Relaxed structures from a DFT study of these cases:
- the reaction OH* + BuSH → SBu* + H2O (BuSH = butanethiol) on amorphous Ta2O5 with 4.7 OH per nm²
- the reaction BuSH → SBu* + H* (by S-H scission; BuSH = butanethiol) on amorphous Ta2O5 with 4.7 OH per nm²
- butanethiol adsorbed on amorphous Ta2O5 with 4.7 OH per nm²

They can include metastable forms and reference structures, such as a clean host or a free molecule. Learned potentials proposed many of the starting structures, and made any amorphous part.

A slab (C4H20O65STa24), relaxed in r2SCAN+rVV10 with the first 49 atoms held:
114
Lattice="11.1278 0 0 -0.443 11.4116 0 0 0 32.5" pbc="T T F"
H 3.724 9.519 6
H 2.882 7.387 6.176
O 2.842 9.295 6.318
O 2.924 6.495 6.567
H 0.595 9.244 6.573
H 1.854 0.684 7.546
O 0.745 9.534 7.479
H 6.773 5.905 7.679
O 9.882 7.999 7.74
O 7.698 6.181 7.752
O 4.599 10.291 7.785
O 2.536 0.328 8.125
O 4.84 5.154 8.054
Ta 2.679 9.712 8.248
Ta 3.183 6.081 8.387
O 7.596 0.341 8.471
O 9.711 10.951 8.577
H 5.228 4.593 8.747
O 1.61 5.16 8.701
O 10.525 2.332 8.774
O 10.202 5.142 8.752
Ta 9.133 6.652 8.841
O 3.209 7.957 8.753
Ta 5.841 0.005 9.033
O 1.934 2.64 8.963
Ta 10.502 9.309 9.037
O 4.866 1.625 9.154
Ta 9.224 1.087 9.33
Ta 0.371 3.85 9.551
O 7.918 2.576 9.663
O 1.227 9.525 9.707
Ta 3.028 1.444 9.814
O 8.508 8.423 9.819
O 3.427 10.754 9.916
O -0.254 7.551 10.129
O 3.652 5.793 10.381
O 8.093 5.995 10.474
O 5.946 4.169 10.618
O 5.814 10.594 10.649
Ta 7.89 4.029 10.814
O 9.86 3.814 10.904
O 9.649 0.663 11.041
O 5.704 8.032 10.97
O 10.435 9.963 11.014
O 1.763 1.004 11.234
O 3.557 2.826 11.165
O 1.224 3.877 11.188
Ta 7.494 7.897 11.373
O 2.809 8.551 11.393
Ta 0.819 8.421 11.545
Ta 4.326 4.606 11.552
Ta 4.376 9.521 11.609
Ta -0.207 11.402 12.216
O 1.233 6.738 12.379
O 7.728 9.406 12.46
O 3.754 11.22 12.507
O -0.053 2.029 12.552
O 8.007 3.517 12.586
Ta 1.939 2.714 12.716
O 10.244 8.104 12.747
O 1.006 9.988 12.714
O 5.388 5.452 12.922
Ta 10.044 3.601 12.962
O 2.917 4.601 12.953
O 9.965 5.445 12.976
O 7.701 6.833 13.003
O 4.833 9.026 13.338
O 3.541 2.299 13.714
O 9.712 11.107 13.701
O 1.611 0.876 13.758
O 0.775 3.924 13.821
Ta 1.747 5.846 14.013
Ta 3.46 0.37 14.081
Ta 9.669 7.01 14.093
O 3.024 7.234 14.175
Ta 8.209 10.147 14.162
O 6.71 11.277 14.231
Ta 6.497 5.957 14.342
O 9.396 3.186 14.743
O 0.173 6.617 14.943
O 8.665 8.474 14.971
O 2.882 10.076 15.011
O 8.358 5.68 15.127
Ta 3.988 8.546 15.13
O 5.657 7.269 15.24
O 4.829 0.789 15.435
O 6.296 4.374 15.423
O 2.431 5.188 15.745
Ta 8.062 3.793 15.897
H 3.123 4.528 15.85
Ta 6.534 0.356 16.047
O 5.41 9.704 16.135
O 7.351 2.049 16.162
H 1.57 2.643 16.229
O 8.007 10.761 16.171
H 1.144 0.183 16.439
H 6.067 9.108 16.513
H 10.946 4.418 16.666
H 10.405 1.932 16.815
H 3.005 6.879 16.769
O 3.358 7.786 16.758
H 8.411 10.335 16.931
H 2.782 0.56 17.002
C 1.719 0.719 17.199
C 1.37 2.2 17.21
C 11.031 2.435 17.56
C 10.696 3.915 17.602
O 6.346 0.201 17.947
H 2.008 2.731 17.926
S 8.911 4.242 18.03
H 1.506 0.253 18.165
H 0.118 4.428 18.393
H 5.488 10.898 18.433
H 10.795 1.98 18.528

A slab (C4H20O65STa24), relaxed in r2SCAN+rVV10 with the first 49 atoms held:
114
Lattice="11.1278 0 0 -0.443 11.4116 0 0 0 32.5" pbc="T T F"
H 3.724 9.519 6
H 2.882 7.387 6.176
O 2.842 9.295 6.318
O 2.924 6.495 6.567
H 0.595 9.244 6.573
H 1.854 0.684 7.546
O 0.745 9.534 7.479
H 6.773 5.905 7.679
O 9.882 7.999 7.74
O 7.698 6.181 7.752
O 4.599 10.292 7.785
O 2.536 0.328 8.125
O 4.84 5.154 8.054
Ta 2.679 9.712 8.248
Ta 3.183 6.081 8.387
O 7.596 0.341 8.471
O 9.711 10.951 8.577
H 5.228 4.592 8.747
O 1.61 5.16 8.701
O 10.525 2.332 8.774
O 10.202 5.142 8.752
Ta 9.133 6.652 8.841
O 3.209 7.957 8.753
Ta 5.841 0.005 9.033
O 1.934 2.64 8.963
Ta 10.502 9.309 9.037
O 4.866 1.625 9.154
Ta 9.224 1.087 9.33
Ta 0.372 3.85 9.551
O 7.918 2.576 9.663
O 1.227 9.526 9.707
Ta 3.028 1.444 9.814
O 8.508 8.423 9.819
O 3.427 10.754 9.916
O -0.254 7.551 10.129
O 3.652 5.792 10.381
O 8.093 5.994 10.474
O 5.946 4.169 10.618
O 5.814 10.594 10.649
Ta 7.89 4.029 10.814
O 9.86 3.814 10.904
O 9.649 0.663 11.041
O 5.704 8.032 10.97
O 10.435 9.963 11.014
O 1.763 1.004 11.234
O 3.557 2.826 11.165
O 1.224 3.877 11.188
Ta 7.494 7.897 11.373
O 2.809 8.551 11.393
Ta 0.819 8.423 11.543
Ta 4.328 4.609 11.554
Ta 4.375 9.522 11.611
Ta -0.209 11.402 12.217
O 1.232 6.736 12.373
O 7.724 9.406 12.462
O 3.752 11.216 12.513
O -0.051 2.027 12.551
O 8.006 3.516 12.584
Ta 1.942 2.712 12.714
O 10.243 8.104 12.743
O 1.004 9.987 12.716
O 5.391 5.46 12.92
Ta 10.046 3.601 12.956
O 2.92 4.6 12.954
O 9.96 5.445 12.979
O 7.705 6.832 13.008
O 4.829 9.024 13.341
O 3.542 2.295 13.715
O 9.705 11.108 13.698
O 1.609 0.875 13.76
O 0.774 3.927 13.811
Ta 1.745 5.847 14.006
Ta 3.455 0.368 14.087
Ta 9.665 7.014 14.089
O 3.022 7.23 14.176
Ta 8.202 10.15 14.164
O 6.697 11.276 14.235
Ta 6.499 5.953 14.349
O 9.4 3.181 14.732
O 0.174 6.625 14.937
O 8.664 8.479 14.97
O 2.874 10.074 15.02
O 8.366 5.678 15.149
Ta 3.985 8.544 15.133
O 5.653 7.264 15.244
O 6.299 4.366 15.41
O 4.814 0.785 15.451
O 2.423 5.173 15.74
H 3.119 4.512 15.814
Ta 8.071 3.781 15.893
H 0.489 2.601 15.961
Ta 6.522 0.353 16.051
O 5.405 9.702 16.139
O 7.332 2.054 16.16
O 8 10.765 16.17
H 6.062 9.107 16.519
H 1.377 0.33 16.558
H 10.751 4.852 16.604
H 3.013 6.864 16.763
O 3.354 7.775 16.756
H 8.41 10.35 16.932
C 0.408 2.225 16.985
H 2.49 1.611 17.075
H 10.548 1.756 17.063
C 1.493 1.184 17.23
C 10.666 4.541 17.646
H 1.501 3.834 17.891
O 6.358 0.199 17.952
C 0.495 3.4 17.95
S 8.895 4.132 18.052
H 1.464 0.802 18.253
H 10.877 5.417 18.259
H 5.513 10.901 18.455
H 0.354 3.059 18.981

A slab (C4H22O66STa24), relaxed in r2SCAN+rVV10 with the first 49 atoms held:
117
Lattice="11.1278 0 0 -0.443 11.4116 0 0 0 32.5" pbc="T T F"
H 3.724 9.519 6
H 2.882 7.387 6.176
O 2.842 9.295 6.318
O 2.924 6.495 6.567
H 0.595 9.244 6.573
H 1.854 0.684 7.546
O 0.745 9.534 7.479
H 6.773 5.905 7.679
O 9.882 7.999 7.74
O 7.698 6.181 7.752
O 4.599 10.292 7.785
O 2.536 0.328 8.125
O 4.84 5.154 8.054
Ta 2.679 9.712 8.248
Ta 3.183 6.081 8.387
O 7.596 0.341 8.471
O 9.711 10.951 8.577
H 5.228 4.592 8.747
O 1.61 5.16 8.701
O 10.525 2.332 8.774
O 10.202 5.142 8.752
Ta 9.133 6.652 8.841
O 3.209 7.957 8.753
Ta 5.841 0.005 9.033
O 1.934 2.64 8.963
Ta 10.502 9.309 9.037
O 4.866 1.625 9.154
Ta 9.224 1.087 9.33
Ta 0.372 3.85 9.551
O 7.918 2.576 9.663
O 1.227 9.526 9.707
Ta 3.028 1.444 9.814
O 8.508 8.423 9.819
O 3.427 10.754 9.916
O -0.254 7.551 10.128
O 3.652 5.792 10.381
O 8.093 5.994 10.474
O 5.946 4.169 10.618
O 5.814 10.594 10.649
Ta 7.89 4.029 10.814
O 9.86 3.814 10.904
O 9.649 0.663 11.041
O 5.704 8.032 10.97
O 10.435 9.963 11.014
O 1.763 1.004 11.234
O 3.557 2.826 11.165
O 1.224 3.877 11.188
Ta 7.494 7.897 11.373
O 2.809 8.551 11.393
Ta 4.315 4.606 11.554
Ta 0.811 8.406 11.571
Ta 4.345 9.55 11.582
Ta -0.205 11.387 12.223
O 1.316 6.808 12.519
O 7.671 9.401 12.499
O -0.052 2.021 12.563
O 8.005 3.535 12.593
O 3.762 11.138 12.597
Ta 1.94 2.72 12.705
O 10.225 8.066 12.724
O 1.006 9.963 12.723
O 2.909 4.642 12.946
O 5.393 5.463 12.897
Ta 10.032 3.589 12.973
O 9.965 5.422 13.011
O 7.707 6.822 13.026
O 4.842 8.884 13.282
O 1.65 0.872 13.719
O 3.578 2.327 13.675
O 9.745 10.999 13.687
O 0.781 3.915 13.828
Ta 1.765 5.818 14.141
Ta 9.65 7.024 14.113
O 7.475 0.29 14.192
Ta 3.51 0.453 14.177
Ta 8.16 10.173 14.187
Ta 6.538 5.845 14.323
O 2.956 7.242 14.66
O 9.401 3.116 14.761
O 0.139 6.592 14.97
O 8.738 8.505 15.02
Ta 4.218 8.559 15.07
O 3.149 10.095 15.064
O 8.375 5.664 15.192
O 5.068 0.896 15.307
O 6.391 4.177 15.262
O 5.654 7.059 15.316
O 6.165 9.657 15.359
H 0.815 9.946 15.721
H 0.139 0.753 15.848
O 2.384 4.959 15.754
Ta 6.728 0.43 15.993
Ta 8.121 3.751 15.951
H 2.319 4.042 16.035
H 6.496 9.128 16.097
O 8.247 10.94 16.186
S 2.308 1.285 16.524
O 7.455 2.083 16.588
C 0.725 0.385 16.692
H 10.501 9.89 16.702
C 0.395 10.282 16.674
H 8.462 10.355 16.917
H 1.426 7.714 16.982
O 4.31 8.62 17.057
H 3.02 0.67 17.485
H 4.553 7.803 17.503
H 0.26 0.746 17.612
O 8.793 4.349 17.617
O 5.702 11.027 17.613
H 2.241 9.949 17.74
H 5.199 10.191 17.668
H 9.235 5.189 17.762
C 1.182 9.693 17.837
C 1.062 8.177 17.9
H 0.018 7.873 18.025
H 1.636 7.767 18.732
H 0.827 10.136 18.776

A slab (H12O66Ta24), relaxed in r2SCAN+rVV10 with the first 49 atoms held:
102
Lattice="11.1278 0 0 -0.443 11.4116 0 0 0 32.5" pbc="T T F"
H 3.724 9.519 6
H 2.882 7.387 6.176
O 2.842 9.295 6.318
O 2.924 6.495 6.567
H 0.595 9.244 6.573
H 1.854 0.684 7.546
O 0.745 9.534 7.479
H 6.773 5.905 7.679
O 9.882 7.999 7.74
O 7.698 6.181 7.752
O 4.599 10.292 7.785
O 2.536 0.328 8.125
O 4.84 5.154 8.054
Ta 2.679 9.712 8.248
Ta 3.183 6.081 8.387
O 7.596 0.341 8.471
O 9.711 10.951 8.577
H 5.228 4.592 8.747
O 1.61 5.16 8.701
O 10.525 2.332 8.774
O 10.202 5.142 8.752
Ta 9.133 6.652 8.841
O 3.209 7.957 8.753
Ta 5.841 0.005 9.033
O 1.934 2.64 8.963
Ta 10.502 9.309 9.037
O 4.866 1.625 9.154
Ta 9.224 1.087 9.33
Ta 0.372 3.85 9.551
O 7.918 2.576 9.663
O 1.227 9.526 9.707
Ta 3.028 1.444 9.814
O 8.508 8.423 9.819
O 3.427 10.754 9.916
O -0.254 7.551 10.128
O 3.652 5.792 10.381
O 8.093 5.994 10.474
O 5.946 4.169 10.618
O 5.814 10.594 10.649
Ta 7.89 4.029 10.814
O 9.86 3.814 10.904
O 9.649 0.663 11.041
O 5.704 8.032 10.97
O 10.435 9.963 11.014
O 1.763 1.004 11.234
O 3.557 2.826 11.165
O 1.224 3.877 11.188
Ta 7.494 7.897 11.373
O 2.809 8.551 11.393
Ta 4.313 4.604 11.553
Ta 0.813 8.406 11.568
Ta 4.361 9.525 11.557
Ta -0.204 11.389 12.225
O 1.326 6.792 12.497
O 7.67 9.398 12.492
O 3.815 11.215 12.503
O -0.048 2.019 12.588
O 7.997 3.512 12.584
Ta 1.93 2.742 12.72
O 10.251 8.064 12.747
O 1.022 9.976 12.706
O 2.895 4.654 12.924
O 5.389 5.471 12.895
Ta 10.02 3.592 12.981
O 9.923 5.428 13.012
O 7.696 6.838 13.031
O 4.802 8.951 13.287
O 3.569 2.373 13.708
O 9.728 10.998 13.668
O 1.686 0.882 13.756
O 0.758 3.946 13.811
Ta 3.555 0.451 14.064
Ta 1.75 5.84 14.134
Ta 9.639 7.023 14.121
O 7.417 0.277 14.174
Ta 8.144 10.192 14.188
Ta 6.499 5.896 14.334
O 2.864 7.354 14.636
O 9.369 3.164 14.766
O 0.128 6.544 14.991
O 8.716 8.512 15.002
Ta 4.134 8.626 15.085
O 3.06 10.183 15.051
O 8.335 5.699 15.202
O 5.002 0.901 15.327
O 6.34 4.233 15.281
O 5.561 7.106 15.283
O 6.101 9.681 15.388
H 3.182 4.17 15.61
O 2.592 4.929 15.604
Ta 6.684 0.44 15.986
Ta 8.078 3.784 15.954
H 6.418 9.169 16.143
O 8.217 10.96 16.156
O 7.408 2.105 16.546
H 8.516 10.427 16.897
O 4.195 8.655 17.052
H 4.375 7.839 17.527
O 8.716 4.364 17.633
O 5.705 11.071 17.631
H 5.152 10.277 17.732
H 9.19 5.178 17.816
